Relaxed structures from a DFT study of a single Mo adatom on Nb(100)

They can include metastable forms and reference structures, such as a clean host or a free molecule. Learned potentials proposed many of the starting structures, and made any amorphous part.

A clean slab (Nb96), relaxed in r2SCAN+rVV10 with the first 32 atoms held:
96
Lattice="13.1748 0 0 0 13.1748 0 0 0 23.7" pbc="T T F"
Nb 0 0 2
Nb 3.294 0 2
Nb 6.587 0 2
Nb 9.881 0 2
Nb 0 3.294 2
Nb 3.294 3.294 2
Nb 6.587 3.294 2
Nb 9.881 3.294 2
Nb 0 6.587 2
Nb 3.294 6.587 2
Nb 6.587 6.587 2
Nb 9.881 6.587 2
Nb 0 9.881 2
Nb 3.294 9.881 2
Nb 6.587 9.881 2
Nb 9.881 9.881 2
Nb 1.647 1.647 3.647
Nb 4.941 1.647 3.647
Nb 8.234 1.647 3.647
Nb 11.528 1.647 3.647
Nb 1.647 4.941 3.647
Nb 4.941 4.941 3.647
Nb 8.234 4.941 3.647
Nb 11.528 4.941 3.647
Nb 1.647 8.234 3.647
Nb 4.941 8.234 3.647
Nb 8.234 8.234 3.647
Nb 11.528 8.234 3.647
Nb 1.647 11.528 3.647
Nb 4.941 11.528 3.647
Nb 8.234 11.528 3.647
Nb 11.528 11.528 3.647
Nb 0 0 5.225
Nb 3.294 0 5.225
Nb 6.587 0 5.225
Nb 9.881 0 5.225
Nb 0 3.294 5.225
Nb 3.294 3.294 5.225
Nb 6.587 3.294 5.225
Nb 9.881 3.294 5.225
Nb 0 6.587 5.225
Nb 3.294 6.587 5.225
Nb 6.587 6.587 5.225
Nb 9.881 6.587 5.225
Nb 0 9.881 5.225
Nb 3.294 9.881 5.225
Nb 6.587 9.881 5.225
Nb 9.881 9.881 5.225
Nb 1.647 1.647 6.964
Nb 4.941 1.647 6.964
Nb 8.234 1.647 6.964
Nb 11.528 1.647 6.964
Nb 1.647 4.941 6.964
Nb 4.941 4.941 6.964
Nb 8.234 4.941 6.964
Nb 11.528 4.941 6.964
Nb 1.647 8.234 6.964
Nb 4.941 8.234 6.964
Nb 8.234 8.234 6.964
Nb 11.528 8.234 6.964
Nb 1.647 11.528 6.964
Nb 4.941 11.528 6.964
Nb 8.234 11.528 6.964
Nb 11.528 11.528 6.964
Nb 0 0 8.593
Nb 3.294 0 8.593
Nb 6.587 0 8.593
Nb 9.881 0 8.593
Nb 0 3.294 8.593
Nb 3.294 3.294 8.593
Nb 6.587 3.294 8.593
Nb 9.881 3.294 8.593
Nb 0 6.587 8.593
Nb 3.294 6.587 8.593
Nb 6.587 6.587 8.593
Nb 9.881 6.587 8.593
Nb 0 9.881 8.593
Nb 3.294 9.881 8.593
Nb 6.587 9.881 8.593
Nb 9.881 9.881 8.593
Nb 1.647 1.647 10.038
Nb 4.941 1.647 10.038
Nb 8.234 1.647 10.038
Nb 11.528 1.647 10.038
Nb 1.647 4.941 10.038
Nb 4.941 4.941 10.038
Nb 8.234 4.941 10.038
Nb 11.528 4.941 10.038
Nb 1.647 8.234 10.038
Nb 4.941 8.234 10.038
Nb 8.234 8.234 10.038
Nb 11.528 8.234 10.038
Nb 1.647 11.528 10.038
Nb 4.941 11.528 10.038
Nb 8.234 11.528 10.038
Nb 11.528 11.528 10.038

A clean slab (Nb96), relaxed in PBEsol with the first 32 atoms held:
96
Lattice="13.0856 0 0 0 13.0856 0 0 0 23.5395" pbc="T T F"
Nb 0 0 1.986
Nb 3.271 0 1.986
Nb 6.543 0 1.986
Nb 9.814 0 1.986
Nb 0 3.271 1.986
Nb 3.271 3.271 1.986
Nb 6.543 3.271 1.986
Nb 9.814 3.271 1.986
Nb 0 6.543 1.986
Nb 3.271 6.543 1.986
Nb 6.543 6.543 1.986
Nb 9.814 6.543 1.986
Nb 0 9.814 1.986
Nb 3.271 9.814 1.986
Nb 6.543 9.814 1.986
Nb 9.814 9.814 1.986
Nb 1.636 1.636 3.622
Nb 4.907 1.636 3.622
Nb 8.178 1.636 3.622
Nb 11.45 1.636 3.622
Nb 1.636 4.907 3.622
Nb 4.907 4.907 3.622
Nb 8.178 4.907 3.622
Nb 11.45 4.907 3.622
Nb 1.636 8.178 3.622
Nb 4.907 8.178 3.622
Nb 8.178 8.178 3.622
Nb 11.45 8.178 3.622
Nb 1.636 11.45 3.622
Nb 4.907 11.45 3.622
Nb 8.178 11.45 3.622
Nb 11.45 11.45 3.622
Nb 0 0 5.186
Nb 3.271 0 5.186
Nb 6.543 0 5.186
Nb 9.814 0 5.186
Nb 0 3.271 5.186
Nb 3.271 3.271 5.186
Nb 6.543 3.271 5.186
Nb 9.814 3.271 5.186
Nb 0 6.543 5.186
Nb 3.271 6.543 5.186
Nb 6.543 6.543 5.186
Nb 9.814 6.543 5.186
Nb 0 9.814 5.186
Nb 3.271 9.814 5.186
Nb 6.543 9.814 5.186
Nb 9.814 9.814 5.186
Nb 1.636 1.636 6.917
Nb 4.907 1.636 6.917
Nb 8.178 1.636 6.917
Nb 11.45 1.636 6.917
Nb 1.636 4.907 6.917
Nb 4.907 4.907 6.917
Nb 8.178 4.907 6.917
Nb 11.45 4.907 6.917
Nb 1.636 8.178 6.917
Nb 4.907 8.178 6.917
Nb 8.178 8.178 6.917
Nb 11.45 8.178 6.917
Nb 1.636 11.45 6.917
Nb 4.907 11.45 6.917
Nb 8.178 11.45 6.917
Nb 11.45 11.45 6.917
Nb 0 0 8.534
Nb 3.271 0 8.534
Nb 6.543 0 8.534
Nb 9.814 0 8.534
Nb 0 3.271 8.534
Nb 3.271 3.271 8.534
Nb 6.543 3.271 8.534
Nb 9.814 3.271 8.534
Nb 0 6.543 8.534
Nb 3.271 6.543 8.534
Nb 6.543 6.543 8.534
Nb 9.814 6.543 8.534
Nb 0 9.814 8.534
Nb 3.271 9.814 8.534
Nb 6.543 9.814 8.534
Nb 9.814 9.814 8.534
Nb 1.636 1.636 9.973
Nb 4.907 1.636 9.973
Nb 8.178 1.636 9.973
Nb 11.45 1.636 9.973
Nb 1.636 4.907 9.973
Nb 4.907 4.907 9.973
Nb 8.178 4.907 9.973
Nb 11.45 4.907 9.973
Nb 1.636 8.178 9.973
Nb 4.907 8.178 9.973
Nb 8.178 8.178 9.973
Nb 11.45 8.178 9.973
Nb 1.636 11.45 9.973
Nb 4.907 11.45 9.973
Nb 8.178 11.45 9.973
Nb 11.45 11.45 9.973

A clean slab (Nb96), relaxed in RPBE with the first 32 atoms held:
96
Lattice="13.3164 0 0 0 13.3164 0 0 0 23.9548" pbc="T T F"
Nb 0 0 2.022
Nb 3.329 0 2.022
Nb 6.658 0 2.022
Nb 9.987 0 2.022
Nb 0 3.329 2.022
Nb 3.329 3.329 2.022
Nb 6.658 3.329 2.022
Nb 9.987 3.329 2.022
Nb 0 6.658 2.022
Nb 3.329 6.658 2.022
Nb 6.658 6.658 2.022
Nb 9.987 6.658 2.022
Nb 0 9.987 2.022
Nb 3.329 9.987 2.022
Nb 6.658 9.987 2.022
Nb 9.987 9.987 2.022
Nb 1.665 1.665 3.686
Nb 4.994 1.665 3.686
Nb 8.323 1.665 3.686
Nb 11.652 1.665 3.686
Nb 1.665 4.994 3.686
Nb 4.994 4.994 3.686
Nb 8.323 4.994 3.686
Nb 11.652 4.994 3.686
Nb 1.665 8.323 3.686
Nb 4.994 8.323 3.686
Nb 8.323 8.323 3.686
Nb 11.652 8.323 3.686
Nb 1.665 11.652 3.686
Nb 4.994 11.652 3.686
Nb 8.323 11.652 3.686
Nb 11.652 11.652 3.686
Nb 0 0 5.278
Nb 3.329 0 5.278
Nb 6.658 0 5.278
Nb 9.987 0 5.278
Nb 0 3.329 5.278
Nb 3.329 3.329 5.278
Nb 6.658 3.329 5.278
Nb 9.987 3.329 5.278
Nb 0 6.658 5.278
Nb 3.329 6.658 5.278
Nb 6.658 6.658 5.278
Nb 9.987 6.658 5.278
Nb 0 9.987 5.278
Nb 3.329 9.987 5.278
Nb 6.658 9.987 5.278
Nb 9.987 9.987 5.278
Nb 1.665 1.665 7.035
Nb 4.994 1.665 7.035
Nb 8.323 1.665 7.035
Nb 11.652 1.665 7.035
Nb 1.665 4.994 7.035
Nb 4.994 4.994 7.035
Nb 8.323 4.994 7.035
Nb 11.652 4.994 7.035
Nb 1.665 8.323 7.035
Nb 4.994 8.323 7.035
Nb 8.323 8.323 7.035
Nb 11.652 8.323 7.035
Nb 1.665 11.652 7.035
Nb 4.994 11.652 7.035
Nb 8.323 11.652 7.035
Nb 11.652 11.652 7.035
Nb 0 0 8.681
Nb 3.329 0 8.681
Nb 6.658 0 8.681
Nb 9.987 0 8.681
Nb 0 3.329 8.681
Nb 3.329 3.329 8.681
Nb 6.658 3.329 8.681
Nb 9.987 3.329 8.681
Nb 0 6.658 8.681
Nb 3.329 6.658 8.681
Nb 6.658 6.658 8.681
Nb 9.987 6.658 8.681
Nb 0 9.987 8.681
Nb 3.329 9.987 8.681
Nb 6.658 9.987 8.681
Nb 9.987 9.987 8.681
Nb 1.665 1.665 10.135
Nb 4.994 1.665 10.135
Nb 8.323 1.665 10.135
Nb 11.652 1.665 10.135
Nb 1.665 4.994 10.135
Nb 4.994 4.994 10.135
Nb 8.323 4.994 10.135
Nb 11.652 4.994 10.135
Nb 1.665 8.323 10.135
Nb 4.994 8.323 10.135
Nb 8.323 8.323 10.135
Nb 11.652 8.323 10.135
Nb 1.665 11.652 10.135
Nb 4.994 11.652 10.135
Nb 8.323 11.652 10.135
Nb 11.652 11.652 10.135
